Relaxed surfaces of Sr3IrO6 (P21/c)

Miller indices refer to the conventional cell with roughly a = 5.8 Å, b = 6.1 Å, c = 10.1 Å, beta = 124.6°. A slab's termination, or an adsorbate's site, needn't be the most stable one. Unless it was free, the lattice is the bulk crystal's, which may come from another functional.

A (11-3) slab (8 Ir, 48 O and 24 Sr atoms), relaxed in r2SCAN with the first 32 atoms held:
80
Lattice="8.3963 0 0 0.2948 11.8586 0 0 0 26.9821" pbc="T T F"
O 2.021 2.975 11.475
Sr 2.168 5.755 11.8
Sr 6.243 5.82 11.917
O 2.148 9.556 11.939
Ir 0.168 2.983 12.016
Sr 4.366 2.983 12.016
Ir 0.315 8.912 12.016
Sr 4.513 8.912 12.016
Sr 2.489 0.146 12.116
O 6.878 8.269 12.093
Sr 6.564 0.21 12.233
O 6.711 2.991 12.558
O 0.396 1.273 12.891
O 0.906 7.451 13.136
O 4.058 5.031 13.329
O 4.994 10.834 13.383
O 8.399 9.973 13.599
O 0.644 3.917 13.653
O 3.796 1.498 13.846
O 4.306 7.675 14.091
O 6.387 5.957 14.424
Sr 6.534 8.738 14.749
O 6.22 0.68 14.889
Sr 2.213 8.802 14.866
Sr 0.188 0.036 14.966
Ir 4.387 0.036 14.966
Sr 0.336 5.966 14.966
Ir 4.534 5.966 14.966
O 2.848 11.251 15.043
Sr 6.855 3.129 15.065
Sr 2.534 3.193 15.183
O 2.681 5.974 15.507
O 8.381 3.635 8.009
O 3.908 7.396 8.041
O 0.425 9.556 8.124
O 4.082 1.756 8.286
O 6.069 0.071 8.652
Sr 0.158 5.815 8.747
Sr 0.333 11.731 8.846
Sr 6.414 2.827 8.891
Sr 1.94 2.88 9.038
O 6.216 6.489 9.078
Ir 4.287 0.146 9.204
O 2.575 5.361 9.183
Ir 4.357 6.064 9.2
Sr 2.373 9.028 9.237
Sr 6.869 8.957 9.233
O 2.375 0.052 9.437
O 4.668 10.164 9.791
O 4.911 4.411 10.087
O 8.102 1.923 10.452
O 0.627 7.754 10.49
O 4.122 6.914 10.831
O 4.594 0.871 10.884
O 8.134 10.388 10.9
O 8.34 4.657 11.063
O 4.758 4.291 15.919
O 8.504 8.078 16.098
O 5.259 10.419 16.082
O 0.579 2.034 16.151
O 4.075 1.194 16.492
O 4.996 7.025 16.531
O 8.187 4.537 16.895
O 0.328 10.643 17.191
O 2.327 8.897 17.545
Sr 2.624 11.779 17.745
Sr 6.524 11.85 17.749
Ir 0.345 2.884 17.782
O 2.127 3.587 17.799
Ir 0.415 8.802 17.778
O 6.882 2.459 17.905
Sr 2.762 6.068 17.944
Sr 6.684 6.122 18.091
Sr 4.664 9.076 18.136
Sr 4.544 3.134 18.235
O 7.03 8.877 18.33
O 0.62 7.193 18.696
O 0.794 1.552 18.941
O 4.572 11.251 18.858
O 4.718 5.314 18.973

A (10-2) slab (6 Ir, 36 O and 18 Sr atoms), relaxed in r2SCAN with the first 22 atoms held:
60
Lattice="6.0547 0 0 0 10.2007 0 0 0 29.6648" pbc="T T F"
Sr 0 3.351 12.455
Sr 3.027 8.451 12.455
O 4.096 4.437 13.336
O 4.986 9.537 13.336
Sr 3.352 1.603 13.56
Sr 5.73 6.703 13.56
O 1.426 4.877 13.74
O 1.601 9.977 13.74
O 5.803 1.758 14.265
O 3.279 6.858 14.265
Ir 3.027 5.027 14.832
Ir 0 10.127 14.832
O 2.776 3.195 15.4
O 0.252 8.296 15.4
O 4.453 0.076 15.925
O 4.629 5.176 15.925
Sr 0.325 3.35 16.105
Sr 2.703 8.45 16.105
O 1.068 0.516 16.328
O 1.959 5.617 16.328
Sr 3.027 1.602 17.21
Sr 0 6.702 17.21
Sr 0.009 0.138 7.827
O 4.047 1.049 8.435
O 5.052 6.096 8.618
O 1.269 1.56 9.021
Sr 5.574 3.554 9.02
Sr 3.421 8.119 9.106
O 1.677 6.497 9.156
O 5.886 8.621 9.295
O 3.204 3.467 9.427
Ir 2.997 1.675 9.97
Ir 0.045 6.774 10.026
O 2.791 10.026 10.561
O 0.184 5.002 10.806
O 4.658 1.871 11.01
O 4.407 7.052 11.068
Sr 2.718 5.083 11.229
Sr 0.338 10.171 11.34
O 1.989 2.244 11.53
O 1.011 7.508 11.555
O 5.015 2.713 18.132
O 4.039 7.648 18.109
Sr 3.366 4.983 18.323
Sr 5.743 10.067 18.431
O 1.629 3.086 18.65
O 1.38 8.102 18.596
O 3.211 10.152 18.86
O 5.816 5.129 19.109
Ir 3.072 8.381 19.64
Ir 6.024 3.277 19.692
O 0.178 1.483 20.228
O 2.858 6.533 20.369
O 4.703 8.657 20.51
Sr 2.545 1.397 20.648
O 4.299 3.387 20.645
Sr 0.394 7.038 20.56
O 2.024 9.057 21.048
O 1.024 3.894 21.228
Sr 3.037 4.813 21.834

A (10-1) slab (4 Ir, 24 O and 12 Sr atoms), relaxed in r2SCAN:
40
Lattice="6.0547 0 0 0 8.3383 0 0 0 26.8119" pbc="T T F"
O 2.422 8.187 7.964
O 1.75 4.348 8.541
Sr 0.212 8.222 8.654
O 0.174 2.266 8.864
Sr 2.825 1.882 9.026
Sr 3.256 6.302 9.039
Ir 0.094 4.078 9.342
O 5.817 5.976 9.417
O 4.298 3.829 9.781
O 4.224 0.255 10.44
O 1.464 0.409 10.802
O 0.668 3.931 11.099
O 2.767 6.462 11.433
Sr 5.75 1.767 11.924
Sr 3.024 4.15 11.857
Ir 2.993 8.318 11.912
Sr 0.224 6.282 12.085
O 3.204 1.836 12.424
O 4.547 7.885 13.027
O 4.799 4.571 13.424
O 1.772 7.996 13.39
O 1.52 4.682 13.786
O 0.178 2.393 14.387
Sr 3.252 6.285 14.729
Sr 2.723 2.461 14.887
Ir 6.021 4.248 14.901
Sr 6.051 0.079 14.957
O 5.794 6.105 15.381
O 3.695 0.298 15.715
O 4.492 3.818 16.011
O 1.198 3.973 16.373
O 1.271 0.401 17.032
O 2.79 6.592 17.394
Ir 3.121 0.152 17.471
Sr 5.853 2.347 17.789
Sr 0.229 6.266 17.774
O 3.2 1.963 17.955
Sr 3.24 4.347 18.158
O 4.778 8.22 18.27
O 5.449 4.382 18.849

A (010) slab (4 Ir, 24 O and 12 Sr atoms), relaxed in r2SCAN:
40
Lattice="5.8171 0 0 -0.0592 8.3381 0 0 0 27.3338" pbc="T T F"
O 3.463 0.029 8.144
O 4.131 3.989 8.44
Sr 5.731 0.032 8.71
O 0.383 2.354 8.972
Sr 3.015 6.318 9.18
Sr 2.883 1.939 9.365
Ir 5.717 4.118 9.384
O 5.523 6.04 9.362
O 1.691 4.398 10.011
O 1.715 7.968 10.605
O 4.467 0.348 10.99
O 5.072 3.94 11.112
O 2.382 1.864 11.944
Sr 0.036 6.43 11.894
Ir 2.911 0.029 12.111
Sr 2.839 4.154 12.13
O 3.36 6.493 12.233
Sr 5.752 1.971 12.535
O 1.334 8.019 13.291
O 3.986 0.461 13.685
O 1.048 4.628 13.651
O 4.272 3.85 14.045
Sr 2.814 6.138 14.802
O 0.479 2.323 15.106
Ir -0.028 4.197 15.225
Sr 5.717 8.323 15.205
Sr 2.973 2.261 15.442
O 5.26 6.033 15.392
O 2.133 8.107 16.224
O 1.528 4.515 16.347
O 4.652 3.8 16.732
O 4.629 0.229 17.325
O 2.644 1.871 17.974
Sr 5.762 6.108 17.971
Ir 2.779 8.287 17.952
Sr 0.136 2.15 18.155
O 3.262 6.523 18.364
Sr 2.793 4.201 18.627
O 1.193 8.158 18.896
O 0.525 4.198 19.192

A (11-2) slab (6 Ir, 36 O and 18 Sr atoms, net moment 2 μB), relaxed in r2SCAN with the first 26 atoms held:
60
Lattice="8.3963 0 0 -4.0713 9.3531 0 0 0 27.2423" pbc="T T F"
O 4.675 0.37 11.44
O -0.309 1.53 11.483
Sr 0.147 5.627 11.461
Ir 4.346 5.627 11.461
O -2.218 6.262 11.591
O 4.936 3.887 12.063
Sr -1.582 8.53 12.531
Sr 2.493 8.554 12.662
O 2.021 2.064 12.814
O -0.06 3.799 13.04
Ir 0.168 1.9 13.331
Sr 4.366 1.9 13.331
O 4.033 6.134 13.297
O 0.628 7.02 13.364
O 0.396 0.002 13.622
O 6.711 1.737 13.847
Sr 2.168 4.6 13.999
Sr 6.243 4.624 14.131
O -0.275 9.267 14.599
O -1.518 6.892 15.071
O 0.644 2.271 15.179
O 4.058 3.43 15.222
Ir 0.315 7.527 15.201
Sr 4.513 7.527 15.201
O 2.148 8.162 15.331
O 0.906 5.787 15.803
O 4.517 7.473 8.031
Sr 2.689 6.351 8.838
Sr -1.938 6.574 8.966
O 6.004 0.445 9.065
O 3.797 1.891 9.325
Sr 4.305 9.286 9.386
O 0.449 7.551 9.512
O -0.205 4.143 9.614
Ir 4.259 0.11 9.657
O 4.668 5.029 9.671
O -1.693 9.083 9.97
Sr 6.168 2.923 10.125
Sr 1.727 2.811 10.47
O 3.733 7.379 10.864
O 2.505 5.006 11.326
Sr 6.612 1.081 16.259
Sr 2.507 1.044 16.374
O 6.341 3.837 16.695
O -3.702 9.188 16.87
Ir 4.446 3.836 16.988
O 4.459 5.734 16.988
O 0.06 8.213 16.988
O 4.583 1.997 17.51
O 2.687 3.847 17.588
Sr 0.254 3.881 17.616
Sr 2.157 6.73 17.863
Sr -1.744 6.841 17.974
O 2.545 9.137 18.473
Ir -3.877 9.325 18.694
O -1.895 9.33 18.715
O 0.167 5.855 18.775
Sr 4.442 0.23 19.126
O 0.043 1.675 19.165
O 4.524 7.722 19.473

A (11-4) slab (10 Ir, 60 O and 30 Sr atoms), relaxed in r2SCAN with the first 40 atoms held:
100
Lattice="8.3963 0 0 -3.7354 15.1316 0 0 0 28.073" pbc="T T F"
O -0.014 13.896 11.787
O 6.179 6.432 11.854
O 3.97 1.506 12.02
Sr 0.147 5.816 12.055
Ir 4.346 5.816 12.055
O 4.721 10.125 12.091
O 2.512 5.199 12.256
O 4.969 12.867 12.323
Sr 6.198 2.677 12.458
Sr 1.877 2.763 12.56
O 2.316 15.018 12.681
O 0.628 7.967 13.021
O -0.275 10.531 12.983
Sr 0 0 13.211
Ir 4.198 0 13.211
O 4.936 4.6 13.439
O 4.033 7.164 13.401
O 2.345 0.114 13.741
Sr 2.784 12.369 13.862
Sr -1.537 12.455 13.964
O -0.309 2.265 14.099
O 2.148 9.932 14.166
O -0.06 5.007 14.331
Ir 0.315 9.316 14.367
Sr 4.513 9.316 14.367
O 0.691 13.626 14.402
O 4.675 1.236 14.634
O -1.518 8.7 14.567
Sr 2.168 6.177 14.769
Sr 6.243 6.264 14.872
O 2.021 3.387 14.993
O 4.994 11.468 15.333
O 4.091 14.032 15.295
Ir 0.168 3.5 15.522
Sr 4.366 3.5 15.522
O 0.003 10.665 15.712
O 0.906 8.101 15.75
O 6.711 3.614 16.052
Sr 2.489 0.737 16.173
Sr 6.564 0.824 16.275
O 4.447 5.814 8.043
O -0.114 2.474 8.153
Sr 4.431 8.122 8.43
O 2.049 7.782 8.912
O 0.215 5.897 8.964
Ir 0.258 7.73 9.226
Sr 2.606 5.241 9.345
Sr 6.268 5.287 9.313
O -1.608 7.808 9.276
O 0.286 14.5 9.432
O 4 10.242 9.615
O 4.335 13.008 9.598
Sr 4.102 1.959 9.683
Ir -0.033 2.293 9.866
O 1.889 2.775 9.982
O 0.357 9.413 10.017
O 6.44 1.793 10.057
Sr -1.976 13.995 10.239
Sr 2.566 14.386 10.368
O -2.004 11.491 10.471
O 3.867 7.037 10.688
O 0.328 0.763 10.842
O 4.597 4.334 10.787
Ir 4.507 11.563 10.822
Sr 0.353 11.666 10.76
O -0.352 3.668 11.041
O 2.632 11.803 11.389
Sr 2.54 8.987 11.55
Sr -1.664 8.933 11.608
O 4.093 5.763 16.255
Sr 0.504 12.739 16.629
O -1.862 13.443 16.552
Ir 4.673 12.827 16.716
O 0.398 2.02 16.765
O 0.653 4.814 16.835
O 4.327 8.508 16.851
O 2.85 12.226 16.933
Sr -1.82 9.786 17.149
Sr 2.04 9.747 17.229
O 6.31 6.777 17.447
O 0.876 15.023 17.456
O 3.794 2.475 17.708
Ir 4.411 6.815 17.751
Sr 0.24 7.044 18.01
O 4.363 14.261 18.059
O 5.213 11.688 18.152
O 2.632 7.012 18.295
Sr 6.73 4.213 18.425
O 0.069 9.221 18.369
Sr 2.345 4.312 18.573
O 6.179 1.767 18.71
Ir 4.415 1.048 18.89
O 0.411 12.402 18.927
O 4.618 5.438 19.007
O 2.562 0.64 19.18
Sr 0.224 1.452 19.16
Sr -1.626 13.3 19.18
Sr 2.453 13.224 19.29
O 0.334 3.727 19.557
O 4.957 0.034 20.313

A (11-3) slab (8 Ir, 48 O and 24 Sr atoms), relaxed in r2SCAN with the first 32 atoms held:
80
Lattice="8.3963 0 0 0.2948 11.8586 0 0 0 27.5227" pbc="T T F"
O 6.387 5.957 11.745
Sr 6.534 8.738 12.07
O 6.22 0.68 12.21
Sr 2.213 8.802 12.187
Sr 0.188 0.036 12.287
Ir 4.387 0.036 12.287
Sr 0.336 5.966 12.287
Ir 4.534 5.966 12.287
Sr 6.855 3.129 12.386
O 2.848 11.251 12.364
Sr 2.534 3.193 12.503
O 2.681 5.974 12.828
O 4.762 4.256 13.161
O 5.272 10.433 13.407
O 8.424 8.014 13.599
O 0.669 1.958 13.653
O 4.074 1.097 13.869
O 5.01 6.9 13.924
O 8.162 4.481 14.116
O 0.276 10.658 14.361
O 2.357 8.94 14.694
Sr 2.504 11.721 15.019
Sr 6.579 11.785 15.136
Ir 0.356 3.019 15.236
Sr 4.554 3.019 15.236
O 2.19 3.662 15.159
Ir 0.504 8.948 15.236
Sr 4.702 8.948 15.236
O 6.919 2.376 15.313
Sr 2.825 6.111 15.336
Sr 6.9 6.176 15.453
O 7.047 8.956 15.778
O 7.936 1.801 8.022
O 0.894 7.739 7.994
O 0.156 4.56 8.239
O 8.587 10.49 8.31
O 2.1 2.689 8.878
Ir 0.217 2.97 9.256
Sr 1.965 5.773 9.265
O 6.854 8.422 9.296
Ir 0.392 8.938 9.301
Sr 6.973 5.917 9.402
Sr 4.529 8.928 9.35
Sr 4.407 3.046 9.455
Sr 2.117 0.107 9.623
Sr 6.836 0.069 9.581
O 2.276 9.448 9.647
O 6.725 3.299 9.861
O 0.307 1.429 10.497
O 0.64 7.384 10.539
O 4.058 5.09 10.56
O 4.978 10.891 10.597
O 0.76 4.156 10.823
O 8.346 10.06 10.919
O 3.799 1.497 11.127
O 4.318 7.678 11.367
O 0.719 7.236 16.156
O 0.944 1.558 16.396
O 5.088 4.854 16.604
O 4.277 10.758 16.7
O 8.456 4.023 16.925
O 4.436 1.626 17.025
O 4.397 7.53 16.984
O 0.98 9.823 16.962
O 6.709 11.615 17.662
Sr 2.626 2.948 17.9
Sr 6.303 2.986 17.941
O 2.761 5.466 17.875
Sr 0.336 0.009 18.068
Sr 6.461 8.997 18.121
Sr 0.509 5.985 18.172
Ir 4.646 5.976 18.222
O 6.58 6.492 18.227
Ir 4.526 0.086 18.267
Sr 3.073 9.14 18.258
O 2.643 0.367 18.645
O 4.847 4.424 19.213
O 4.882 10.354 19.284
O 5.203 1.255 19.501
O 4.144 7.175 19.529

A (21-2) slab (8 Ir, 48 O and 24 Sr atoms), relaxed in r2SCAN with the first 29 atoms held:
80
Lattice="8.3383 0 0 0.0413 13.434 0 0 0 25.9362" pbc="T T F"
O 7.859 2.97 11.002
O 6.039 8.453 11.145
O 0.43 10.324 11.096
O 6.572 11.941 11.415
O 4.579 2.804 11.482
Sr 2.108 5.579 11.984
Ir 0.062 11.965 12.044
Sr 4.231 11.965 12.044
Sr 6.313 4.916 12.105
O 3.842 7.691 12.607
O 1.89 11.988 12.674
O 2.382 2.042 12.943
O 7.991 0.171 12.993
O 0.562 7.525 13.087
Sr 2.165 9.49 13.134
O 4.711 0.65 13.163
Sr 0.041 2.519 13.355
Ir 4.21 2.519 13.355
O 3.71 4.388 13.548
Sr 6.297 8.982 13.576
O 7.9 10.947 13.624
O 0.43 4.866 13.718
O 6.039 2.996 13.767
O 6.572 6.484 14.036
O 4.62 10.78 14.103
Sr 2.108 0.121 14.606
Ir 0.062 6.507 14.666
Sr 4.231 6.507 14.666
Sr 6.355 12.893 14.726
O 2.271 13.01 7.817
Sr 8.285 0.305 7.961
O 0.467 5.273 8.015
Sr 1.787 7.239 8.101
O 4.301 11.367 8.129
O 3.879 1.661 8.432
Ir 4.098 13.23 8.354
O 8.164 8.485 8.481
O 6.008 13.355 8.512
O 0.392 2.437 8.56
Sr 6.564 6.604 8.632
O 4.538 8.159 8.833
O 6.53 4.15 8.922
Sr 4.206 3.866 9.328
Ir 0.036 4.075 9.43
Sr 6.118 10.28 9.407
Sr 2.103 11.014 9.437
O 1.895 4.07 10.055
O 3.624 13.117 10.139
O 2.347 7.563 10.368
O 0.487 12.959 10.36
Sr 1.971 1.595 10.506
O 8.046 5.691 10.531
O 4.658 6.072 10.517
Ir 4.203 7.951 10.72
Sr 6.296 1.012 10.917
Sr 0.029 8.044 10.853
O 3.753 9.856 10.889
O 3.824 2.216 15.285
O 1.914 6.51 15.265
O 2.379 10.062 15.518
O 0.434 2.39 15.644
O 8.109 8.191 15.694
Sr 2.244 4.106 15.793
O 4.662 8.551 15.768
Ir 4.274 10.518 16.007
Sr 0.123 10.682 16.007
O 3.88 12.403 16.06
O 0.238 13.068 16.118
Sr 6.258 3.666 16.173
O 7.916 5.553 16.255
O 6.104 10.815 16.339
O 6.421 1.121 16.719
O 4.657 5.452 16.764
Sr 2.449 8.159 16.909
Ir 8.327 1.322 17.095
Sr 6.271 7.214 17.06
Sr 4.12 0.819 17.371
O 1.771 1.223 17.656
O 3.797 10.071 17.755
O 7.853 2.693 18.204

A (11-4) slab (10 Ir, 60 O and 30 Sr atoms, net moment 2 μB), relaxed in r2SCAN with the first 42 atoms held:
100
Lattice="8.3963 0 0 -3.7354 15.1316 0 0 0 28.6087" pbc="T T F"
O 2.681 7.114 11.965
Sr 6.855 4.238 12.086
Sr 2.534 4.324 12.188
O 0.027 9.266 12.323
O 6.22 1.801 12.39
Sr 0.188 1.185 12.591
Ir 4.387 1.185 12.591
O 4.762 5.495 12.626
O 0.276 12.008 12.555
O 2.553 0.569 12.792
O 5.01 8.237 12.859
Sr 2.504 13.178 12.994
Sr -1.817 13.264 13.096
O 2.357 10.388 13.217
O -0.234 5.901 13.519
O 0.669 3.337 13.557
Ir 0.504 10.501 13.747
Sr 4.702 10.501 13.747
O 4.074 2.534 13.936
O 1.242 15.102 13.974
O -1.349 10.615 14.276
Sr 2.825 7.738 14.397
Sr -1.496 7.824 14.5
O 4.393 12.766 14.634
O 2.19 5.302 14.701
O -0.019 0.376 14.867
Ir 0.356 4.686 14.902
Sr 4.554 4.686 14.902
O 0.732 8.995 14.938
O 6.919 4.07 15.103
O 0.98 11.737 15.17
Sr 2.209 1.547 15.305
Sr 6.284 1.633 15.407
O -1.673 13.888 15.528
O 4.132 9.401 15.83
O 5.035 6.837 15.868
Sr 0.672 14.002 16.058
Ir 4.87 14.002 16.058
O 0.044 6.035 16.248
O 0.947 3.471 16.286
O 3.017 14.115 16.588
Sr -1.205 11.239 16.709
O -0.069 3.505 7.647
O 4.346 14.059 8.919
O 2.222 3.051 9.089
Sr 4.475 3.786 9.096
O 5.218 11.378 9.189
Ir 0.289 3.29 9.319
O 6.704 3.232 9.768
Sr 6.63 0.569 10.045
Sr 2.457 0.664 10.036
O 3.997 5.714 10.134
O 0.344 1.678 10.212
O 4.358 8.432 10.202
Ir 4.704 12.812 10.228
Sr 0.428 12.724 10.318
O 2.75 12.315 10.361
O -1.806 13.391 10.434
O 0.523 4.661 10.543
Sr -2.122 9.631 10.837
Sr 2.801 9.959 10.932
O 6.439 6.929 10.989
O 3.882 2.379 11.178
O 0.883 14.902 11.167
Sr 0.378 6.995 11.427
Ir 4.563 6.958 11.393
O 4.277 14.232 11.616
O 4.979 11.531 11.746
Sr 2.808 11.313 16.857
O 4.331 3.793 17.001
O -1.801 8.815 17.021
O 4.032 0.974 17.118
Sr 0.604 8.13 17.123
Ir 4.745 8.215 17.239
O 5.08 12.514 17.288
O 2.945 7.544 17.432
O 0.68 0.069 17.585
Sr 6.353 5.15 17.647
Sr 2.39 5.099 17.669
O 6.395 2.151 17.909
O 0.394 12.986 18.071
O 0.998 10.255 18.189
Sr 0.309 2.272 18.254
Ir 4.494 2.459 18.454
O 4.402 9.608 18.597
O 5.35 7.104 18.658
O 2.59 2.67 18.784
Sr 2.415 14.596 18.877
Sr -0.943 14.84 18.985
O 0.498 7.27 19.329
O -1.262 11.184 19.352
O 5.065 3.854 19.491
Sr 4.88 11.709 19.516
O 2.56 12.172 19.461
Sr -1.32 8.711 19.638
Ir 0.626 11.688 19.58
O 4.628 1.072 19.734
Sr 2.318 8.711 19.742
O 0.181 13.134 20.632
O 0.859 10.341 20.845
